Crystal record: Zr3Ti3Si2P (P-62m)

This crystal was derived from Zr3Ti3Ge2P (P-62m; itself a constructed crystal) by replacing Ge by Si.

Method
r2SCAN: meta-GGA DFT, gave the structure
PBEsol: plane-wave DFT, relaxed for itself

Computing times, on virtual CPUs of a shared Intel Xeon server
Method | k-points | One run
r2SCAN | 6×6×9 | 90 s on 1 CPU
PBEsol | 6×6×9 | 30 s on 1 CPU
r2SCAN+SOC | 6×6×9 | 1.7 min on 2 CPUs
HSE06 | 6×6×9 | 77 s on 6 CPUs
PBEsol+DMFT (w2dynamics) | 10×6×6 | not given
One run is the wall time to compute the 9-atom cell from scratch, at fixed geometry with those k-points, plus any analysis of its bands, orbitals and charges, which differs between methods. DMFT's k-points and times are for primitive cells, which can have fewer atoms, and one run covers its bands and all the iterations of its loop.

The formation energy's elemental references include orthorhombic P. The resistivity is only the part that phonons cause in a perfect, ordered crystal, by the Boltzmann equation with harmonic phonons and no thermal expansion. In tests, half of 74 compounds measured 1.1 to 2 times r2SCAN's value, or 1.2 to 2.1 times PBEsol's, in part from their defects. A quarter measured more, carbides often several times as much, and a few about a third less than was computed. The mean over directions is the inverse of the mean conductivity, and is near a polycrystal's value.

Properties
Method | Formation energy (eV/atom) | Volume per atom (Å³) | Resistivity from phonons at 300 K (mean over directions), in μΩ cm | Bulk modulus (GPa)
r2SCAN | −1.023 | 17.17 | n/a | n/a
PBEsol | −1.027 | 16.74 | 34.0 | 154

It has no band gap in r2SCAN, and the states at the Fermi level are mainly Ti d and Zr d. It has none in HSE06 either. Dynamical mean-field theory (PBEsol+DMFT in w2dynamics; U = 3.7 eV and J = 0.57 eV on Ti d; a static U of 2 eV on P p) describes the paramagnet at 600 K. Such results depend on U and J, and some true Mott insulators stay metals. The paramagnet is a Fermi liquid. It has a mass enhancement of 1.1 and no large unscreened d moment.

Stability
At 0 K, r2SCAN finds no imaginary vibration in a supercell of 144 atoms.

Structure
The crystal is hexagonal (P-62m). Its primitive cell in JSON:
{"lattice_angstrom": [[6.9623, 0.0, 0.0], [-3.4811, 6.0295, 0.0], [0.0, 0.0, 3.6805]], "species": ["P", "Ti", "Ti", "Ti", "Si", "Si", "Zr", "Zr", "Zr"], "fractional": [[0.0, 0.0, 0.0], [0.0, 0.2453, 0.5], [0.2453, 0.0, 0.5], [0.7547, 0.7547, 0.5], [0.6667, 0.3333, 0.5], [0.3333, 0.6667, 0.5], [0.0, 0.5967, 0.0], [0.5967, 0.0, 0.0], [0.4033, 0.4033, 0.0]]}